Relaxed structures from a DFT study of N2 adsorbed on amorphous Al2O3 with 7.2 F per nm²

They can include metastable forms and reference structures, such as a clean host or a free molecule. Learned potentials proposed many of the starting structures, and made any amorphous part.

A slab (Al36F8H6N2O53), relaxed in r2SCAN+rVV10 with the first 52 atoms held:
105
Lattice="10.3634 0 0 -0.0736 10.699 0 0 0 28" pbc="T T F"
H 0.559 4.656 5
H 9.607 0.713 5.199
H 5.632 10.403 5.731
O 0.467 5.129 5.829
O 9.748 10.666 5.761
H 9.216 6.821 6.071
O 5.081 10.394 6.52
H 5.85 3.325 6.611
H 1.074 0.032 6.696
O 8.667 6.339 6.703
O 9.895 2.857 6.856
O 7.309 9.059 6.923
O 7.394 1.112 7.008
O 5.21 2.731 7.013
O 2.407 3.369 7.13
Al 9.449 4.684 7.081
Al 1.776 5.05 7.104
O 2.843 6.349 7.106
Al 8.641 10.293 7.097
O 1.708 0.529 7.281
Al 1.059 2.227 7.485
Al 5.694 1.061 7.626
O 7.882 4.029 7.639
O 9.609 8.793 7.656
Al 8.473 2.212 7.85
Al 5.698 9.097 7.78
Al 8.071 7.673 7.858
O 3.776 9.044 8.201
Al 3.864 3.176 8.336
O 0.419 4.942 8.326
O 9.387 0.712 8.424
Al 3.141 7.388 8.432
O 4.031 1.361 8.509
O 6.329 7.542 8.528
Al 2.936 10.63 8.5
O 5.972 10.427 8.972
Al 6.879 4.149 9.114
O 0.801 2.328 9.245
O 5.134 4.168 9.174
Al 10.305 8.272 9.16
O 1.593 7.613 9.329
O 9.011 7.104 9.36
O 7.605 2.534 9.503
O 2.728 4.054 9.619
Al 0.226 0.58 9.739
O 4.096 6.629 9.674
Al 0.954 4.024 9.782
O 1.936 10.629 9.955
O 7.274 5.504 10.122
Al 5.875 6.843 10.183
O 9.971 9.604 10.252
Al 4.009 4.947 10.604
Al 8.879 5.945 10.703
Al 5.892 10.091 10.683
O 10.068 4.608 10.888
Al 8.132 1.839 11.043
Al 1.984 7.237 11.042
O 9.811 1.268 11.225
O 6.342 8.375 11.213
O 7.015 0.559 11.47
O 2.481 5.627 11.529
O 5.215 5.712 11.643
O 0.301 7.43 11.654
Al 2.601 10.425 11.687
O 4.459 10.548 11.659
Al 10.071 9.137 11.903
O 2.765 8.524 11.98
O 8.052 3.242 12.109
O 2.302 1.424 12.329
O 5.222 2.49 12.299
O 8.61 5.897 12.529
O 0.899 10.178 12.586
Al 0.452 1.199 12.748
Al 9.561 4.27 12.706
Al 5.746 0.689 12.941
F 0.437 3.006 12.915
O 8.836 8.503 12.943
Al 3.619 2.328 13.049
Al 7.051 8.488 12.965
Al 6.637 3.159 13.195
Al 2.262 5.222 13.269
Al 5.128 5.944 13.377
Al 9.971 6.962 13.357
O 0.551 5.431 13.473
O 3.232 3.883 13.577
Al 2.759 8.139 13.723
O 6.595 9.995 13.684
O 6.483 7.048 13.809
O 3.467 6.521 13.857
O 9.521 1.178 14.034
O 6.176 4.643 14
F 4.272 1.035 14.059
O 6.823 1.678 14.078
Al 7.681 5.642 14.237
F 1.058 7.874 14.155
O 8.72 4.089 14.392
F 3.423 9.314 14.644
Al 7.924 0.398 14.666
F 8.991 6.72 14.856
Al 9.42 2.626 15.138
F 8.281 9.876 15.713
F 0.52 2.967 15.824
F 8.299 1.79 16.131
N 7.15 5.689 16.404
N 6.878 5.704 17.46

A slab (Al36F8H6N2O53), relaxed in r2SCAN+rVV10 with the first 52 atoms held:
105
Lattice="10.3634 0 0 -0.0736 10.699 0 0 0 28" pbc="T T F"
H 0.559 4.656 5
H 9.607 0.713 5.199
H 5.632 10.403 5.731
O 0.467 5.129 5.829
O 9.748 10.666 5.761
H 9.216 6.821 6.071
O 5.081 10.394 6.52
H 5.85 3.325 6.611
H 1.074 0.032 6.696
O 8.667 6.339 6.703
O 9.895 2.857 6.856
O 7.309 9.059 6.923
O 7.394 1.112 7.008
O 5.21 2.731 7.013
O 2.407 3.369 7.13
Al 9.449 4.684 7.081
Al 1.776 5.05 7.104
O 2.843 6.349 7.106
Al 8.641 10.293 7.097
O 1.708 0.529 7.281
Al 1.059 2.227 7.485
Al 5.694 1.061 7.626
O 7.882 4.029 7.639
O 9.609 8.793 7.656
Al 8.473 2.212 7.85
Al 5.698 9.097 7.78
Al 8.071 7.673 7.858
O 3.776 9.044 8.201
Al 3.864 3.176 8.336
O 0.419 4.942 8.326
O 9.387 0.712 8.424
Al 3.141 7.388 8.432
O 4.031 1.361 8.509
O 6.329 7.542 8.528
Al 2.936 10.63 8.5
O 5.972 10.427 8.972
Al 6.879 4.149 9.114
O 0.801 2.328 9.245
O 5.134 4.168 9.174
Al 10.305 8.272 9.16
O 1.593 7.613 9.329
O 9.011 7.104 9.36
O 7.605 2.534 9.503
O 2.728 4.054 9.619
Al 0.226 0.58 9.739
O 4.096 6.629 9.674
Al 0.954 4.024 9.782
O 1.936 10.629 9.955
O 7.274 5.504 10.122
Al 5.875 6.843 10.183
O 9.971 9.604 10.252
Al 4.009 4.947 10.604
Al 8.882 5.942 10.69
Al 5.891 10.094 10.682
O 10.068 4.608 10.885
Al 8.134 1.839 11.045
Al 1.981 7.237 11.044
O 9.816 1.269 11.232
O 6.342 8.379 11.209
O 7.016 0.56 11.47
O 2.473 5.625 11.529
O 5.211 5.708 11.65
O 0.301 7.433 11.663
Al 2.602 10.429 11.685
O 4.46 10.551 11.658
Al 10.071 9.14 11.905
O 2.763 8.525 11.979
O 8.044 3.25 12.098
O 2.306 1.429 12.313
O 5.224 2.499 12.307
O 8.612 5.903 12.505
O 0.899 10.18 12.591
Al 9.566 4.263 12.694
Al 0.464 1.205 12.766
Al 5.748 0.694 12.942
F 0.455 3.018 12.91
O 8.835 8.5 12.947
Al 3.617 2.328 13.049
Al 7.046 8.5 12.962
Al 6.64 3.164 13.207
Al 2.247 5.217 13.27
Al 5.104 5.941 13.387
Al 9.965 6.973 13.374
O 0.535 5.437 13.479
O 3.226 3.882 13.579
Al 2.756 8.137 13.721
O 6.595 10.002 13.69
O 6.471 7.048 13.779
O 3.447 6.515 13.857
O 9.512 1.218 14.032
O 6.171 4.654 14.021
F 4.274 1.034 14.057
O 6.823 1.681 14.078
Al 7.675 5.651 14.116
F 1.052 7.883 14.17
O 8.682 4.095 14.36
F 3.482 9.285 14.627
Al 7.931 0.404 14.669
F 8.924 6.69 14.86
Al 9.373 2.654 15.15
N 1.715 0.619 15.476
F 8.355 9.86 15.659
F 0.428 3.074 15.881
F 8.277 1.761 16.128
N 1.741 0.197 16.483
